Relaxed structures: Pm-3m Rb3AuO(110) on Fd-3m Si(110)

3 cells of Rb3AuO(110) on 6 of Si(110), with [1-1-1] along [1-1-1]; the film is strained by −0.6% and −0.6% in the plane and +0.5% along its normal. The learned potential PET-MAD placed the film on the substrate, for up to three pairs of terminations. DFT then relaxed up to 6 Å on each side of the interface, with the rest of the substrate held and the rest of the film rigid, and the same atoms of each slab alone.

The interface (18 Au, 12 H, 18 O, 54 Rb and 144 Si atoms), relaxed in r2SCAN+rVV10:
246
Lattice="7.6806 5.431 0 -7.6806 10.862 0 0 0 61.44" pbc="T T F"
H 0.008 2.223 6.947
H -1.909 4.58 6.946
H 1.932 4.58 6.946
H 5.772 4.58 6.946
H -3.832 7.654 6.947
H 0.008 7.654 6.947
H 3.848 7.654 6.947
H -5.749 10.012 6.946
H -1.909 10.011 6.946
H 1.932 10.011 6.946
H -3.832 13.085 6.947
H 0.008 13.085 6.947
Si 0.008 1.355 8.163
Si -1.913 5.451 8.162
Si 1.927 5.451 8.162
Si 5.768 5.451 8.162
Si -3.832 6.786 8.163
Si 0.008 6.786 8.163
Si 3.849 6.786 8.163
Si -5.753 10.882 8.162
Si -1.913 10.882 8.162
Si 1.928 10.882 8.162
Si -3.832 12.217 8.163
Si 0.008 12.217 8.163
Si 0.006 2.723 10.063
Si 3.846 2.723 10.063
Si -1.913 4.077 10.061
Si 1.927 4.077 10.061
Si 5.767 4.077 10.061
Si -3.834 8.154 10.063
Si 0.006 8.154 10.063
Si 3.846 8.154 10.063
Si -5.754 9.508 10.061
Si -1.914 9.508 10.061
Si 1.927 9.508 10.061
Si 0.006 13.585 10.063
Si 0.004 1.359 11.975
Si -1.918 5.435 11.976
Si 1.922 5.435 11.976
Si 5.763 5.435 11.976
Si -3.836 6.79 11.975
Si 0.004 6.79 11.975
Si 3.844 6.79 11.975
Si -5.758 10.866 11.976
Si -1.918 10.866 11.976
Si 1.922 10.866 11.976
Si -3.836 12.221 11.975
Si 0.004 12.221 11.975
Si 0 2.716 13.89
Si 3.84 2.716 13.89
Si -1.92 4.073 13.89
Si 1.92 4.073 13.89
Si 5.76 4.073 13.89
Si -3.84 8.147 13.89
Si 0 8.146 13.89
Si 3.84 8.146 13.89
Si -5.76 9.504 13.89
Si -1.92 9.504 13.89
Si 1.92 9.504 13.89
Si 0 13.578 13.89
Si 0 1.358 15.81
Si -1.92 5.431 15.81
Si 1.92 5.431 15.81
Si 5.76 5.431 15.81
Si -3.84 6.789 15.81
Si 0 6.789 15.81
Si 3.84 6.789 15.81
Si -5.76 10.862 15.81
Si -1.92 10.862 15.81
Si 1.92 10.862 15.81
Si -3.84 12.22 15.81
Si 0 12.22 15.81
Si 0 2.716 17.73
Si 3.84 2.715 17.73
Si -1.92 4.073 17.73
Si 1.92 4.073 17.73
Si 5.76 4.073 17.73
Si -3.84 8.147 17.73
Si 0 8.146 17.73
Si 3.84 8.146 17.73
Si -5.76 9.504 17.73
Si -1.92 9.504 17.73
Si 1.92 9.504 17.73
Si 0 13.578 17.73
Si 0 1.358 19.65
Si -1.92 5.431 19.65
Si 1.92 5.431 19.65
Si 5.76 5.431 19.65
Si -3.84 6.789 19.65
Si 0 6.789 19.65
Si 3.84 6.789 19.65
Si -5.76 10.862 19.65
Si -1.92 10.862 19.65
Si 1.92 10.862 19.65
Si -3.84 12.22 19.65
Si 0 12.22 19.65
Si 0 2.716 21.57
Si 3.84 2.715 21.57
Si -1.92 4.073 21.57
Si 1.92 4.073 21.57
Si 5.76 4.073 21.57
Si -3.84 8.147 21.57
Si 0 8.146 21.57
Si 3.84 8.146 21.57
Si -5.76 9.504 21.57
Si -1.92 9.504 21.57
Si 1.92 9.504 21.57
Si 0 13.578 21.57
Si 0 1.358 23.49
Si -1.92 5.431 23.49
Si 1.92 5.431 23.49
Si 5.76 5.431 23.49
Si -3.84 6.789 23.49
Si 0 6.789 23.49
Si 3.84 6.789 23.49
Si -5.76 10.862 23.49
Si -1.92 10.862 23.49
Si 1.92 10.862 23.49
Si -3.84 12.22 23.49
Si 0 12.22 23.49
Si -0.005 2.727 25.402
Si 3.845 2.754 25.372
Si -1.923 4.096 25.446
Si 1.922 4.088 25.429
Si 5.771 4.091 25.44
Si -3.849 8.125 25.442
Si 0 8.148 25.414
Si 3.846 8.154 25.399
Si -5.756 9.511 25.428
Si -1.941 9.49 25.403
Si 1.923 9.507 25.436
Si 0.004 13.565 25.433
Si -0.033 1.356 27.334
Si 0.019 6.724 27.312
Si 3.841 6.799 27.334
Si -1.971 10.896 27.305
Si -5.74 10.957 27.323
Si 0.011 12.116 27.314
Si -3.839 12.303 27.317
Si -1.921 5.388 27.436
Si 1.953 5.394 27.388
Si 5.741 5.412 27.399
Si -3.84 6.808 27.41
Si 1.955 10.784 27.427
Si -0.041 3.152 28.799
Si 3.83 3.205 28.823
Si 0.127 8.496 28.79
Si 3.827 8.584 28.825
Si -5.651 9.163 28.768
Si -2.028 9.221 28.886
Si -0.078 13.786 28.895
Si 1.876 4.281 29.506
Si 5.792 4.269 29.493
Si -3.849 7.91 29.535
Si -1.937 4.259 29.57
Si 1.945 9.713 29.595
Rb -1.126 7.139 31.858
Rb 3.871 5.816 32.028
Rb -6.327 9.426 32.164
Rb 3.009 11.337 32.777
Rb -2.086 13.171 32.791
Rb 0.485 3.96 32.956
O 3.248 3.696 33.561
O -1.891 5.422 33.624
O 0.621 12.79 33.579
Au -3.281 9.651 33.914
Au 6.928 6.083 33.998
Au 1.767 7.856 33.952
Rb -0.089 10.656 35.102
Rb 4.982 8.845 35.167
Rb -5.134 12.463 35.181
Rb 3.757 5.207 35.644
Rb -1.375 7.05 35.613
Rb 1.199 14.228 35.694
Rb -0.641 0.916 37.431
Au 0.639 4.536 37.431
Au -4.481 6.347 37.431
O 4.479 7.252 37.431
Rb 1.919 8.157 37.431
O -0.641 9.062 37.431
Rb -3.201 9.967 37.431
O -5.762 10.873 37.431
Au -1.921 13.588 37.431
Rb 2.559 1.821 39.373
Rb -2.561 3.631 39.373
Rb 3.839 5.441 39.373
Rb -1.281 7.252 39.373
Rb -6.402 9.062 39.373
Rb -0.001 10.873 39.373
Au -0.641 0.916 41.314
O 3.199 3.631 41.314
Rb 0.639 4.536 41.314
O -1.921 5.442 41.314
Rb -4.481 6.347 41.314
Au 1.919 8.157 41.314
Au -3.201 9.967 41.314
O 0.639 12.683 41.314
Rb -1.921 13.588 41.314
Rb 2.559 1.821 43.256
Rb -2.561 3.631 43.256
Rb 3.839 5.441 43.256
Rb -1.281 7.252 43.256
Rb -6.402 9.062 43.256
Rb -0.001 10.873 43.256
Rb -0.641 0.916 45.198
Au 0.639 4.536 45.198
Au -4.481 6.347 45.198
O 4.479 7.252 45.198
Rb 1.919 8.157 45.198
O -0.641 9.062 45.198
Rb -3.201 9.967 45.198
O -5.762 10.873 45.198
Au -1.921 13.588 45.198
Rb 2.559 1.821 47.14
Rb -2.561 3.631 47.14
Rb 3.839 5.441 47.14
Rb -1.281 7.252 47.14
Rb -6.402 9.062 47.14
Rb -0.001 10.873 47.14
Au -0.641 0.916 49.081
O 3.199 3.631 49.081
Rb 0.639 4.536 49.081
O -1.921 5.442 49.081
Rb -4.481 6.347 49.081
Au 1.919 8.157 49.081
Au -3.201 9.967 49.081
O 0.639 12.683 49.081
Rb -1.921 13.588 49.081
Rb 5.026 8.807 50.746
Rb -0.094 10.617 50.746
Rb -5.215 12.427 50.746
Rb 3.764 5.243 51.24
Rb -1.357 7.053 51.24
Rb 1.203 14.294 51.24
Au 0.531 4.248 52.658
Au 3.092 11.489 52.658
Au -2.029 13.3 52.658
O 4.516 7.372 52.978
O -0.604 9.183 52.978
O -5.725 10.993 52.978
Rb 6.885 5.912 53.053
Rb 1.765 7.722 53.053
Rb -3.356 9.533 53.053
Rb 2.643 2.052 54.441
Rb -2.478 3.862 54.441
Rb 0.082 11.104 54.441

The strained slab of Pm-3m Rb3AuO(110) alone (18 Au, 18 O and 54 Rb atoms), relaxed in r2SCAN+rVV10:
90
Lattice="7.6806 5.431 0 -7.6806 10.862 0 0 0 35.84" pbc="T T F"
Rb 3.939 5.677 6.807
Rb -1.181 7.487 6.806
Rb -6.301 9.296 6.802
Rb 0.484 4.054 8.082
Rb 3.044 11.294 8.08
Rb -2.077 13.105 8.079
O 3.24 3.707 8.186
O -1.879 5.518 8.186
O 0.681 12.759 8.184
Au 6.936 6.005 8.544
Au 1.815 7.822 8.542
Au -3.306 9.629 8.542
Rb 5.052 8.826 9.939
Rb -0.067 10.642 9.944
Rb -5.192 12.45 9.941
Rb 3.744 5.125 10.427
Rb -1.382 6.937 10.427
Rb 1.183 14.178 10.425
Au 0.633 4.478 12.089
Rb 7.034 6.288 12.089
O 4.473 7.193 12.089
Rb 1.913 8.098 12.089
O -0.647 9.004 12.089
Rb -3.207 9.909 12.089
O -5.768 10.814 12.089
Au 3.193 11.719 12.089
Au -1.927 13.53 12.089
Rb 3.833 5.383 14.031
Rb -1.287 7.193 14.031
Rb 5.113 9.004 14.031
Rb -0.007 10.814 14.031
Rb -5.128 12.624 14.031
Rb 1.273 14.435 14.031
O 3.193 3.573 15.973
Rb 0.633 4.478 15.973
O -1.927 5.383 15.973
Au 7.034 6.288 15.973
Au 1.913 8.098 15.973
Au -3.207 9.909 15.973
Rb 3.193 11.719 15.973
O 0.633 12.624 15.973
Rb -1.927 13.53 15.973
Rb 3.833 5.383 17.915
Rb -1.287 7.193 17.915
Rb 5.113 9.004 17.915
Rb -0.007 10.814 17.915
Rb -5.128 12.624 17.915
Rb 1.273 14.435 17.915
Au 0.633 4.478 19.857
Rb 7.034 6.288 19.857
O 4.473 7.193 19.857
Rb 1.913 8.098 19.857
O -0.647 9.004 19.857
Rb -3.207 9.909 19.857
O -5.768 10.814 19.857
Au 3.193 11.719 19.857
Au -1.927 13.53 19.857
Rb 3.833 5.383 21.798
Rb -1.287 7.193 21.798
Rb 5.113 9.004 21.798
Rb -0.007 10.814 21.798
Rb -5.128 12.624 21.798
Rb 1.273 14.435 21.798
O 3.193 3.573 23.74
Rb 0.633 4.478 23.74
O -1.927 5.383 23.74
Au 7.034 6.288 23.74
Au 1.913 8.098 23.74
Au -3.207 9.909 23.74
Rb 3.193 11.719 23.74
O 0.633 12.624 23.74
Rb -1.927 13.53 23.74
Rb 5.02 8.748 25.405
Rb -0.1 10.559 25.405
Rb -5.221 12.369 25.405
Rb 3.758 5.184 25.899
Rb -1.363 6.995 25.899
Rb 1.198 14.236 25.899
Au 0.525 4.189 27.317
Au 3.086 11.431 27.317
Au -2.035 13.241 27.317
O 4.51 7.314 27.637
O -0.61 9.124 27.637
O -5.731 10.935 27.637
Rb 6.879 5.853 27.711
Rb 1.759 7.664 27.711
Rb -3.361 9.474 27.711
Rb 2.637 1.993 29.1
Rb -2.484 3.804 29.1
Rb 0.076 11.045 29.1
